Relaxed structures from a DFT study of an adatom of Ni on free-standing monolayer InSe

They can include metastable forms and reference structures, such as a clean host or a free molecule. Learned potentials proposed many of the starting structures, and made any amorphous part.

A slab (In72NiSe72, charge +1, net moment 1 μB), relaxed in HSE06:
145
Lattice="24.2335 0 0 -12.1167 20.9868 0 0 0 21" pbc="T T F"
Se -0.003 2.329 7.739
Se 4.059 2.323 7.744
Se 16.138 2.323 7.744
Se 20.2 2.329 7.739
Se -2.019 5.844 7.748
Se 2.023 5.847 7.746
Se 18.173 5.846 7.747
Se 8.063 16.314 7.745
Se 12.134 16.314 7.746
Se -10.083 19.814 7.747
Se 6.045 19.814 7.747
Se 10.098 19.834 7.741
Se 8.083 2.33 7.758
Se 12.114 2.33 7.758
Se 6.063 5.831 7.757
Se 10.099 5.83 7.759
Se 14.134 5.831 7.758
Se -4.038 9.332 7.761
Se 0.001 9.332 7.761
Se 4.042 9.33 7.76
Se 8.079 9.328 7.76
Se 12.118 9.328 7.761
Se 16.155 9.33 7.761
Se -6.056 12.825 7.762
Se -2.019 12.825 7.763
Se 2.019 12.825 7.761
Se 6.058 12.824 7.761
Se 10.098 12.824 7.759
Se 14.139 12.823 7.761
Se -8.072 16.32 7.761
Se -4.036 16.32 7.762
Se -0.001 16.32 7.762
Se 4.034 16.32 7.76
Se -6.051 19.816 7.76
Se -2.019 19.817 7.76
Se 2.014 19.816 7.76
In 2.035 3.503 8.94
In 18.162 3.503 8.941
In 10.098 17.48 8.934
In 8.085 -0.001 9.014
In 12.112 -0.001 9.014
In -2.018 3.514 8.963
In 6.074 3.503 9.01
In 10.098 3.5 9.015
In 14.123 3.503 9.01
In -4.042 7.008 9.01
In 0.005 7.008 9.009
In 4.052 7.003 9.012
In 8.084 6.998 9.015
In 12.113 6.998 9.015
In 16.145 7.003 9.013
In -6.061 10.496 9.016
In -2.019 10.498 9.018
In 2.024 10.496 9.016
In 6.062 10.492 9.017
In 10.098 10.49 9.016
In 14.134 10.492 9.018
In -8.074 13.986 9.016
In -4.037 13.99 9.019
In 0 13.99 9.018
In 4.037 13.986 9.015
In 8.078 13.979 9.012
In 12.119 13.979 9.013
In -10.085 17.481 9.01
In -6.05 17.484 9.017
In -2.019 17.486 9.018
In 2.013 17.484 9.017
In 6.048 17.48 9.009
In -12.098 20.98 8.968
In -8.062 20.982 9.008
In 4.025 20.982 9.008
In 8.06 20.98 8.968
In 2.122 3.543 11.735
In 18.076 3.541 11.737
In 10.098 17.388 11.729
In 8.086 -0.001 11.814
In 12.11 -0.001 11.814
In 6.082 3.504 11.811
In 10.098 3.501 11.815
In 14.115 3.503 11.812
In -2.019 3.578 11.757
In -4.045 7.008 11.81
In 0.008 7.008 11.809
In 4.055 7.006 11.813
In 8.084 6.999 11.815
In 12.113 6.999 11.816
In 16.142 7.005 11.814
In -6.06 10.496 11.816
In -2.019 10.495 11.818
In 2.023 10.496 11.815
In 6.063 10.492 11.817
In 10.098 10.489 11.816
In 14.134 10.492 11.818
In -8.074 13.985 11.816
In -4.037 13.989 11.819
In 0 13.989 11.818
In 4.037 13.985 11.815
In 8.076 13.976 11.814
In 12.12 13.976 11.815
In -10.084 17.477 11.81
In -6.052 17.484 11.817
In -2.019 17.486 11.818
In 2.014 17.484 11.817
In 6.047 17.476 11.81
In -12.043 20.938 11.764
In 8.005 20.938 11.764
In -8.056 20.983 11.809
In 4.018 20.983 11.808
Se 4.043 2.334 13.06
Se 8.082 2.33 13.072
Se 12.115 2.329 13.072
Se 16.154 2.333 13.06
Se 0.06 2.358 13.107
Se 20.14 2.353 13.104
Se -2.018 5.842 13.076
Se 2.022 5.816 13.057
Se 6.062 5.83 13.069
Se 10.098 5.83 13.072
Se 14.134 5.829 13.07
Se 18.175 5.815 13.058
Se -4.041 9.324 13.071
Se 0.004 9.324 13.071
Se 4.04 9.327 13.073
Se 8.08 9.328 13.073
Se 12.117 9.328 13.074
Se 16.157 9.326 13.073
Se -6.058 12.823 13.074
Se -2.018 12.822 13.074
Se 2.021 12.823 13.074
Se 6.059 12.827 13.073
Se 10.098 12.826 13.071
Se 14.137 12.827 13.073
Se -8.077 16.32 13.071
Se -4.038 16.321 13.074
Se 0.001 16.32 13.074
Se 4.04 16.32 13.071
Se 8.088 16.333 13.057
Se 12.107 16.333 13.057
Se -10.079 19.814 13.08
Se -6.054 19.82 13.07
Se -2.019 19.819 13.073
Se 2.016 19.82 13.07
Se 6.041 19.813 13.079
Se 10.096 19.788 13.087
Ni 22.222 1.207 13.261

A slab (In72NiSe72, charge +1, net moment 1 μB), relaxed in HSE06:
145
Lattice="24.2335 0 0 -12.1167 20.9868 0 0 0 21" pbc="T T F"
Se -0.002 2.33 7.75
Se 20.205 2.327 7.747
Se 10.099 19.832 7.747
Se 4.061 2.325 7.754
Se 8.085 2.331 7.768
Se 12.116 2.331 7.769
Se 16.14 2.324 7.754
Se -2.017 5.846 7.756
Se 6.065 5.833 7.766
Se 10.101 5.831 7.771
Se 14.136 5.832 7.77
Se 18.176 5.847 7.759
Se 2.025 5.851 7.754
Se -4.038 9.333 7.773
Se 0.001 9.334 7.771
Se 4.042 9.333 7.768
Se 8.081 9.33 7.771
Se 12.12 9.329 7.773
Se 16.156 9.33 7.773
Se -6.057 12.826 7.773
Se -2.02 12.827 7.774
Se 2.018 12.826 7.77
Se 6.058 12.825 7.769
Se 10.1 12.824 7.77
Se 14.139 12.824 7.773
Se -8.073 16.321 7.773
Se -4.038 16.322 7.774
Se -0.003 16.321 7.772
Se 4.033 16.32 7.769
Se 8.063 16.314 7.755
Se 12.132 16.315 7.759
Se -10.082 19.814 7.756
Se -6.052 19.818 7.771
Se -2.019 19.819 7.771
Se 2.014 19.817 7.769
Se 6.044 19.812 7.752
In 2.037 3.507 8.946
In 18.167 3.501 8.948
In 10.096 17.481 8.948
In 8.085 0.001 9.025
In 12.112 0 9.025
In -2.016 3.517 8.974
In 6.076 3.506 9.02
In 10.1 3.501 9.026
In 14.126 3.503 9.022
In -4.039 7.009 9.021
In 0.005 7.01 9.018
In 4.055 7.007 9.019
In 8.086 7 9.025
In 12.116 6.999 9.027
In 16.147 7.003 9.025
In -6.06 10.498 9.028
In -2.019 10.5 9.028
In 2.024 10.499 9.025
In 6.063 10.494 9.025
In 10.1 10.49 9.027
In 14.136 10.493 9.03
In -8.075 13.987 9.028
In -4.038 13.991 9.03
In -0.001 13.991 9.029
In 4.037 13.986 9.024
In 8.078 13.979 9.022
In 12.119 13.979 9.025
In -10.086 17.482 9.021
In -6.052 17.486 9.029
In -2.019 17.488 9.029
In 2.013 17.485 9.026
In 6.048 17.48 9.017
In -12.099 20.979 8.973
In -8.063 20.984 9.018
In 4.026 20.982 9.017
In 8.061 20.976 8.974
In 18.091 3.536 11.744
In 2.121 3.556 11.74
In 10.089 17.397 11.744
In 4.058 0 11.819
In 8.085 0.001 11.825
In 12.11 0 11.824
In 6.083 3.507 11.821
In 10.101 3.502 11.826
In 14.121 3.503 11.823
In -2.029 3.586 11.769
In -4.043 7.01 11.822
In 0.01 7.012 11.818
In 4.059 7.012 11.821
In 8.087 7.001 11.825
In 12.116 6.999 11.828
In 16.146 7.004 11.827
In -6.06 10.498 11.828
In -2.019 10.498 11.828
In 2.024 10.499 11.825
In 6.064 10.494 11.826
In 10.1 10.49 11.828
In 14.135 10.493 11.831
In -8.075 13.987 11.828
In -4.038 13.991 11.83
In -0.001 13.991 11.829
In 4.035 13.985 11.824
In 8.075 13.974 11.823
In 12.119 13.978 11.827
In -10.087 17.478 11.821
In -6.054 17.487 11.828
In -2.02 17.488 11.829
In 2.013 17.485 11.826
In 6.045 17.474 11.817
In -12.045 20.935 11.769
In 7.998 20.94 11.769
In 4.019 20.982 11.818
Se 4.04 2.339 13.066
Se 8.082 2.332 13.083
Se 12.118 2.33 13.083
Se 16.163 2.333 13.068
Se 20.158 2.335 13.103
Se 0.072 2.374 13.126
Se -2.016 5.845 13.09
Se 2.026 5.826 13.065
Se 6.064 5.833 13.079
Se 10.1 5.831 13.083
Se 14.137 5.829 13.082
Se 18.181 5.81 13.067
Se -4.04 9.326 13.083
Se 0.004 9.328 13.081
Se 4.041 9.331 13.083
Se 8.08 9.329 13.083
Se 12.118 9.328 13.085
Se 16.159 9.326 13.086
Se -6.058 12.825 13.086
Se -2.019 12.824 13.085
Se 2.019 12.825 13.084
Se 6.058 12.827 13.083
Se 10.097 12.826 13.082
Se 14.137 12.828 13.086
Se -8.079 16.323 13.083
Se -4.04 16.323 13.085
Se -0.001 16.322 13.084
Se 4.037 16.32 13.079
Se 8.083 16.328 13.067
Se 12.103 16.337 13.066
Se -10.083 19.817 13.09
Se -6.056 19.823 13.081
Se -2.02 19.821 13.084
Se 2.016 19.821 13.079
Se 6.04 19.81 13.088
Se 10.082 19.787 13.104
Ni 22.277 1.202 13.253

A slab (In72NiSe72), relaxed in HSE06:
145
Lattice="24.2335 0 0 -12.1167 20.9868 0 0 0 21" pbc="T T F"
Se 0 2.309 7.786
Se 4.011 2.309 7.784
Se 8.065 2.313 7.796
Se 12.103 2.317 7.795
Se 16.143 2.317 7.795
Se 20.181 2.313 7.798
Se -2.03 5.817 7.797
Se 2.006 5.831 7.771
Se 6.041 5.818 7.797
Se 10.083 5.815 7.792
Se 14.123 5.815 7.794
Se 18.162 5.814 7.793
Se -4.052 9.312 7.795
Se -0.014 9.314 7.797
Se 4.026 9.315 7.797
Se 8.064 9.313 7.795
Se 12.103 9.313 7.794
Se 16.143 9.313 7.794
Se -6.073 12.811 7.795
Se -2.033 12.811 7.796
Se 2.006 12.811 7.796
Se 6.044 12.811 7.796
Se 10.084 12.812 7.795
Se 14.122 12.812 7.792
Se -8.088 16.31 7.797
Se -4.052 16.307 7.797
Se -0.013 16.308 7.796
Se 4.024 16.308 7.796
Se 8.063 16.307 7.797
Se 12.099 16.311 7.798
Se -10.111 19.823 7.786
Se -6.058 19.798 7.771
Se -2.032 19.806 7.797
Se 2.006 19.806 7.796
Se 6.043 19.806 7.797
Se 10.069 19.798 7.77
In 2.007 3.507 9.037
In 6.03 3.475 9.023
In 10.084 3.485 9.049
In 14.123 3.483 9.048
In 18.161 3.485 9.05
In 22.215 3.475 9.024
In 8.066 6.981 9.049
In 12.102 6.981 9.047
In 16.143 6.981 9.047
In 20.179 6.981 9.05
In -2.034 10.479 9.05
In 10.083 10.479 9.049
In 14.123 10.48 9.047
In 18.162 10.479 9.048
In -4.053 13.976 9.05
In -0.014 13.976 9.05
In 16.141 13.975 9.049
In -2.032 17.474 9.05
In 2.006 17.474 9.05
In 10.078 17.48 9.05
In 14.123 17.492 9.024
In -8.071 20.961 9.037
In -0.013 20.972 9.05
In 8.067 20.965 9.05
In 12.082 20.96 9.038
In -0.007 6.982 9.05
In 4.018 6.983 9.05
In 2.006 10.48 9.05
In 6.045 10.479 9.05
In 4.025 13.977 9.05
In 8.064 13.975 9.05
In 12.104 13.975 9.05
In -6.067 17.48 9.051
In 6.043 17.474 9.05
In -4.055 20.966 9.05
In 4.024 20.973 9.05
In 2.008 3.51 11.835
In 6.021 3.47 11.82
In 10.081 3.484 11.848
In 14.123 3.483 11.848
In 18.165 3.484 11.849
In 22.224 3.469 11.821
In 8.064 6.978 11.848
In 12.102 6.981 11.846
In 16.143 6.981 11.846
In 20.182 6.977 11.848
In -2.034 10.478 11.848
In 2.006 10.478 11.849
In 6.045 10.478 11.849
In 10.083 10.479 11.848
In 14.123 10.48 11.846
In 18.162 10.479 11.848
In -4.054 13.977 11.848
In -0.014 13.976 11.849
In 4.025 13.976 11.85
In 8.065 13.976 11.849
In 12.105 13.979 11.849
In 16.139 13.98 11.848
In -2.034 17.475 11.849
In 2.005 17.475 11.849
In 6.045 17.475 11.849
In 14.122 17.503 11.821
In -8.067 20.96 11.836
In -0.015 20.973 11.849
In 4.025 20.973 11.849
In 12.079 20.957 11.836
In -0.008 6.975 11.852
In 4.019 6.975 11.852
In -6.075 17.483 11.852
In 10.085 17.481 11.851
In -4.061 20.97 11.852
In 8.07 20.97 11.851
Ni 2.007 1.152 12.885
Se 8.051 2.323 13.087
Se 12.101 2.318 13.101
Se 16.144 2.318 13.101
Se 20.195 2.322 13.089
Se -2.031 5.8 13.089
Se 2.006 5.815 13.12
Se 6.043 5.801 13.087
Se 10.084 5.815 13.101
Se 14.123 5.816 13.1
Se 18.161 5.815 13.102
Se -4.052 9.31 13.101
Se -0.014 9.31 13.1
Se 4.026 9.311 13.101
Se 8.064 9.311 13.101
Se 12.104 9.313 13.099
Se 16.142 9.313 13.1
Se -6.074 12.812 13.101
Se -2.034 12.81 13.102
Se 2.005 12.81 13.103
Se 6.045 12.81 13.103
Se 10.085 12.812 13.102
Se 14.122 12.81 13.102
Se -8.103 16.318 13.088
Se -4.055 16.309 13.1
Se -0.014 16.309 13.103
Se 4.025 16.309 13.103
Se 8.066 16.309 13.101
Se 12.114 16.318 13.088
Se -6.072 19.807 13.12
Se -2.035 19.808 13.1
Se 2.005 19.807 13.102
Se 6.045 19.808 13.101
Se 10.081 19.805 13.118
Se -0.047 2.335 13.228
Se 4.061 2.338 13.23
Se -10.113 19.769 13.23

A slab (In72NiSe72, net moment 2 μB), relaxed in HSE06:
145
Lattice="24.2335 0 0 -12.1167 20.9868 0 0 0 21" pbc="T T F"
Se 0 2.332 7.736
Se 4.065 2.323 7.737
Se 16.136 2.322 7.739
Se 20.203 2.328 7.735
Se -2.018 5.846 7.744
Se 2.025 5.856 7.738
Se 18.174 5.85 7.742
Se 8.059 16.311 7.739
Se 12.135 16.312 7.741
Se -10.083 19.814 7.744
Se 6.042 19.811 7.738
Se 10.098 19.831 7.735
Se 8.085 2.33 7.754
Se 12.114 2.33 7.754
Se 6.065 5.833 7.753
Se 10.1 5.83 7.755
Se 14.134 5.832 7.754
Se -4.039 9.335 7.757
Se 0 9.336 7.756
Se 4.041 9.334 7.754
Se 8.08 9.329 7.755
Se 12.118 9.328 7.757
Se 16.155 9.33 7.758
Se -6.057 12.826 7.758
Se -2.021 12.827 7.758
Se 2.016 12.826 7.756
Se 6.056 12.824 7.754
Se 10.098 12.823 7.754
Se 14.139 12.823 7.758
Se -8.071 16.319 7.756
Se -4.037 16.321 7.758
Se -0.005 16.32 7.757
Se 4.029 16.318 7.754
Se -6.051 19.816 7.756
Se -2.02 19.817 7.756
Se 2.01 19.815 7.753
In 2.04 3.509 8.934
In 18.164 3.502 8.935
In 10.096 17.478 8.934
In 8.084 0 9.011
In 12.11 0 9.01
In -2.016 3.514 8.963
In 6.075 3.505 9.006
In 10.1 3.501 9.011
In 14.125 3.502 9.006
In -4.041 7.009 9.005
In 0.005 7.01 9.003
In 4.053 7.006 9.006
In 8.085 7 9.01
In 12.115 6.999 9.01
In 16.147 7.002 9.009
In -6.061 10.498 9.012
In -2.02 10.501 9.013
In 2.023 10.498 9.011
In 6.062 10.494 9.011
In 10.099 10.49 9.01
In 14.135 10.493 9.014
In -8.075 13.987 9.012
In -4.038 13.991 9.014
In -0.002 13.991 9.014
In 4.036 13.986 9.01
In 8.076 13.979 9.007
In 12.118 13.98 9.009
In -10.086 17.481 9.004
In -6.052 17.485 9.013
In -2.021 17.487 9.013
In 2.011 17.484 9.011
In 6.045 17.48 9.001
In -12.101 20.982 8.963
In -8.063 20.984 9.003
In 4.024 20.98 9
In 8.059 20.976 8.962
In 18.09 3.536 11.736
In 2.123 3.556 11.733
In 10.09 17.397 11.734
In 4.057 0 11.805
In 8.084 0 11.812
In 12.108 -0.001 11.811
In 6.085 3.504 11.809
In 10.1 3.501 11.813
In 14.117 3.501 11.81
In -2.026 3.575 11.762
In -4.045 7.009 11.807
In 0.009 7.01 11.806
In 4.058 7.015 11.809
In 8.086 7 11.811
In 12.114 6.999 11.812
In 16.145 7.006 11.812
In -6.061 10.498 11.813
In -2.02 10.498 11.815
In 2.023 10.498 11.812
In 6.062 10.494 11.813
In 10.099 10.49 11.812
In 14.135 10.493 11.816
In -8.075 13.987 11.813
In -4.039 13.991 11.816
In -0.003 13.99 11.815
In 4.034 13.985 11.811
In 8.072 13.974 11.81
In 12.121 13.977 11.812
In -10.088 17.477 11.806
In -6.054 17.486 11.814
In -2.021 17.487 11.815
In 2.011 17.484 11.812
In 6.043 17.473 11.803
In -12.055 20.942 11.762
In 8 20.94 11.76
In 4.016 20.982 11.803
Se 4.047 2.337 13.054
Se 8.085 2.33 13.07
Se 12.115 2.328 13.07
Se 16.155 2.332 13.054
Se 20.154 2.332 13.093
Se 0.077 2.377 13.118
Se -2.018 5.845 13.073
Se 2.028 5.831 13.054
Se 6.064 5.833 13.064
Se 10.099 5.831 13.068
Se 14.135 5.829 13.066
Se 18.176 5.816 13.053
Se -4.041 9.327 13.068
Se 0.002 9.328 13.067
Se 4.041 9.334 13.071
Se 8.08 9.329 13.068
Se 12.117 9.328 13.07
Se 16.157 9.328 13.071
Se -6.058 12.825 13.071
Se -2.021 12.825 13.071
Se 2.017 12.825 13.07
Se 6.055 12.826 13.07
Se 10.097 12.825 13.066
Se 14.138 12.826 13.071
Se -8.079 16.321 13.068
Se -4.04 16.322 13.071
Se -0.003 16.321 13.07
Se 4.034 16.318 13.066
Se 8.079 16.325 13.053
Se 12.106 16.331 13.053
Se -10.084 19.815 13.072
Se -6.056 19.822 13.067
Se -2.021 19.819 13.07
Se 2.012 19.819 13.066
Se 6.034 19.808 13.073
Se 10.076 19.787 13.093
Ni 22.279 1.206 13.265

A slab (In72NiSe72), relaxed in HSE06:
145
Lattice="24.2335 0 0 -12.1167 20.9868 0 0 0 21" pbc="T T F"
Se 4.035 2.349 7.799
Se 8.077 2.346 7.796
Se 12.116 2.346 7.798
Se 16.156 2.346 7.796
Se 20.197 2.349 7.799
Se -0.001 2.363 7.769
Se -2.021 5.845 7.8
Se 2.02 5.845 7.799
Se 6.058 5.844 7.798
Se 10.096 5.844 7.798
Se 14.136 5.844 7.798
Se 18.174 5.844 7.798
Se -4.039 9.342 7.799
Se -0.001 9.343 7.798
Se 4.038 9.342 7.799
Se 8.078 9.343 7.798
Se 12.116 9.343 7.796
Se 16.154 9.343 7.798
Se -6.057 12.838 7.8
Se -2.019 12.839 7.799
Se 2.018 12.839 7.799
Se 6.056 12.838 7.8
Se 10.093 12.842 7.801
Se 14.139 12.842 7.801
Se -8.064 16.329 7.773
Se -4.038 16.337 7.801
Se -0.001 16.337 7.799
Se 4.036 16.337 7.8
Se 8.063 16.329 7.773
Se 12.116 16.354 7.786
Se -10.111 19.827 7.789
Se -6.058 19.831 7.8
Se -2.021 19.835 7.798
Se 2.019 19.835 7.798
Se 6.057 19.831 7.8
Se 10.11 19.827 7.789
In -0.001 0.039 9.038
In 4.025 0.006 9.026
In 20.208 0.006 9.026
In 12.116 14.025 9.026
In -10.078 17.49 9.039
In 10.076 17.491 9.04
In 8.078 0.016 9.053
In 12.116 0.014 9.052
In 16.154 0.016 9.053
In -2.012 3.512 9.051
In 2.011 3.512 9.05
In 6.059 3.512 9.052
In 10.096 3.512 9.05
In 14.136 3.512 9.05
In 18.173 3.512 9.052
In -4.041 7.01 9.053
In -0.001 7.012 9.052
In 4.039 7.01 9.053
In 8.077 7.01 9.052
In 12.116 7.011 9.05
In 16.155 7.01 9.052
In -6.059 10.507 9.053
In -2.02 10.508 9.053
In 2.019 10.508 9.053
In 6.057 10.507 9.053
In 10.098 10.507 9.053
In 14.134 10.507 9.053
In -8.073 14.011 9.053
In -4.038 14.005 9.053
In -0.001 14.006 9.053
In 4.037 14.005 9.053
In 8.071 14.011 9.053
In -6.061 17.497 9.053
In -2.019 17.504 9.053
In 2.018 17.504 9.053
In 6.06 17.497 9.053
In -0.001 0.041 11.837
In 4.014 0.002 11.823
In 20.218 0.002 11.823
In 10.096 3.512 11.85
In 14.136 3.512 11.85
In 12.116 7.011 11.85
In 12.116 14.035 11.824
In -10.071 17.489 11.838
In 10.069 17.489 11.838
In 8.074 0.015 11.851
In 12.116 0.014 11.851
In 16.158 0.015 11.852
In -2.014 3.505 11.852
In 2.013 3.505 11.852
In 6.057 3.509 11.851
In 18.175 3.51 11.851
In -4.04 7.008 11.851
In -0.001 7.009 11.851
In 4.039 7.008 11.851
In 8.077 7.011 11.851
In 16.155 7.011 11.851
In -6.059 10.507 11.852
In -2.02 10.507 11.852
In 2.019 10.507 11.852
In 6.058 10.507 11.852
In 10.099 10.511 11.852
In 14.133 10.511 11.852
In -8.079 14.012 11.854
In -4.04 14.006 11.852
In -0.001 14.006 11.853
In 4.039 14.006 11.852
In 8.077 14.012 11.854
In -6.066 17.502 11.855
In -2.02 17.504 11.852
In 2.019 17.504 11.852
In 6.065 17.502 11.855
Ni 12.117 18.678 12.883
Se -0.001 2.344 13.121
Se 4.036 2.333 13.091
Se 8.077 2.347 13.105
Se 12.116 2.347 13.103
Se 16.155 2.347 13.105
Se 20.196 2.333 13.091
Se -2.02 5.84 13.102
Se 2.019 5.84 13.102
Se 6.058 5.842 13.104
Se 10.097 5.844 13.103
Se 14.135 5.844 13.103
Se 18.174 5.842 13.104
Se -4.04 9.34 13.106
Se -0.001 9.34 13.105
Se 4.038 9.34 13.105
Se 8.079 9.344 13.104
Se 12.116 9.342 13.105
Se 16.153 9.344 13.104
Se -6.06 12.839 13.104
Se -2.02 12.839 13.106
Se 2.019 12.839 13.105
Se 6.059 12.839 13.104
Se 10.108 12.85 13.091
Se 14.124 12.85 13.091
Se -8.076 16.335 13.122
Se -4.041 16.339 13.103
Se -0.001 16.338 13.106
Se 4.04 16.339 13.103
Se 8.075 16.335 13.122
Se -6.073 19.841 13.091
Se -2.022 19.836 13.105
Se 2.021 19.836 13.105
Se 6.072 19.841 13.091
Se 12.116 16.303 13.229
Se -10.059 19.849 13.231
Se 10.059 19.849 13.231

A slab (In72NiSe72, charge -1, net moment 1 μB), relaxed in HSE06:
145
Lattice="24.2335 0 0 -12.1167 20.9868 0 0 0 21" pbc="T T F"
Se 0 2.647 7.553
Se -10.059 19.79 7.808
Se 10.058 19.79 7.807
Se 4.015 2.335 7.921
Se 8.071 2.328 7.911
Se 12.117 2.329 7.92
Se 16.162 2.328 7.911
Se 20.218 2.336 7.92
Se 6.062 5.833 7.895
Se 10.099 5.824 7.914
Se 14.135 5.824 7.913
Se 18.171 5.833 7.895
Se -2.04 5.892 7.9
Se 2.04 5.892 7.9
Se 8.078 9.325 7.916
Se 12.117 9.324 7.922
Se 16.156 9.325 7.915
Se -4.047 9.358 7.896
Se 0 9.368 7.89
Se 4.047 9.357 7.896
Se -6.063 12.831 7.926
Se -2.021 12.844 7.914
Se 2.022 12.844 7.913
Se 6.064 12.831 7.926
Se 10.092 12.821 7.931
Se 14.142 12.82 7.931
Se -8.058 16.301 7.874
Se -4.038 16.33 7.925
Se 0 16.334 7.917
Se 4.038 16.331 7.924
Se 8.059 16.301 7.875
Se -6.06 19.817 7.936
Se -2.02 19.825 7.919
Se 2.02 19.825 7.919
Se 6.06 19.818 7.935
Se 12.117 16.316 7.985
In -0.001 0.347 8.909
In -1.957 3.527 9.107
In 1.956 3.526 9.107
In 0 7.034 9.142
In -8.138 20.959 9.147
In 8.138 20.96 9.146
In 6.039 3.497 9.152
In 10.088 3.49 9.166
In 14.145 3.49 9.166
In 18.194 3.498 9.152
In -4.058 7.028 9.153
In 4.058 7.027 9.153
In 8.073 6.989 9.162
In 12.117 6.99 9.168
In 16.16 6.989 9.161
In -6.061 10.502 9.168
In -2.023 10.508 9.158
In 2.023 10.508 9.158
In 6.062 10.502 9.168
In 10.094 10.492 9.174
In 14.139 10.491 9.174
In -8.079 14.021 9.177
In -4.044 14.001 9.173
In 0 14.003 9.168
In 4.044 14.001 9.172
In 8.08 14.021 9.177
In 12.117 13.976 9.192
In -10.088 17.533 9.184
In -6.088 17.473 9.168
In -2.022 17.495 9.173
In 2.022 17.495 9.173
In 6.088 17.474 9.167
In 10.089 17.533 9.184
In -4.049 20.983 9.174
In 0 20.982 9.174
In 4.049 20.983 9.174
In 12.116 19.585 11.068
In -1.923 3.445 11.929
In 1.921 3.445 11.929
In 6.033 3.491 11.947
In 18.199 3.491 11.947
In -4.043 7.003 11.944
In 0 7.007 11.937
In 4.043 7.003 11.945
In 10.085 3.485 11.965
In 14.148 3.485 11.965
In 8.068 6.98 11.96
In 12.117 6.982 11.966
In 16.165 6.98 11.96
In -6.052 10.485 11.965
In -2.019 10.496 11.958
In 2.019 10.496 11.958
In 6.053 10.485 11.965
In 10.089 10.475 11.972
In 14.145 10.475 11.972
In 12.117 13.932 11.983
In -8.067 13.99 11.982
In -4.039 13.994 11.971
In 0 13.998 11.967
In 4.04 13.995 11.971
In 8.069 13.992 11.982
In -10.05 17.41 12
In 10.053 17.415 12
In -6.078 17.474 11.974
In -2.02 17.493 11.971
In 2.021 17.493 11.971
In 6.079 17.475 11.973
In -8.17 20.967 11.955
In -4.062 20.979 11.969
In 0 20.98 11.973
In 4.063 20.98 11.969
In 8.17 20.968 11.955
Se -2.026 5.83 13.15
Se 2.026 5.83 13.15
Ni 0.002 0.187 13.16
Se 3.996 2.338 13.163
Se 8.058 2.332 13.214
Se 12.117 2.331 13.217
Se 16.176 2.332 13.214
Se 20.237 2.338 13.163
Se 6.049 5.821 13.21
Se 10.093 5.82 13.216
Se 14.14 5.82 13.216
Se 18.184 5.821 13.21
Se -4.033 9.328 13.217
Se 0 9.335 13.209
Se 4.033 9.328 13.217
Se 8.068 9.307 13.22
Se 12.117 9.311 13.221
Se 16.166 9.307 13.22
Se -6.046 12.808 13.224
Se -2.016 12.826 13.218
Se 2.017 12.826 13.217
Se 6.047 12.809 13.224
Se 10.079 12.793 13.235
Se 14.155 12.793 13.236
Se -4.034 16.326 13.222
Se 0 16.327 13.225
Se 4.035 16.326 13.222
Se 12.117 16.254 13.218
Se -6.095 19.823 13.195
Se -2.027 19.825 13.225
Se 2.028 19.825 13.225
Se 6.095 19.823 13.194
Se -8.02 16.273 13.31
Se 8.023 16.275 13.308
Se -10.117 19.786 13.292
Se 10.116 19.79 13.294
Se -0.001 2.541 13.447
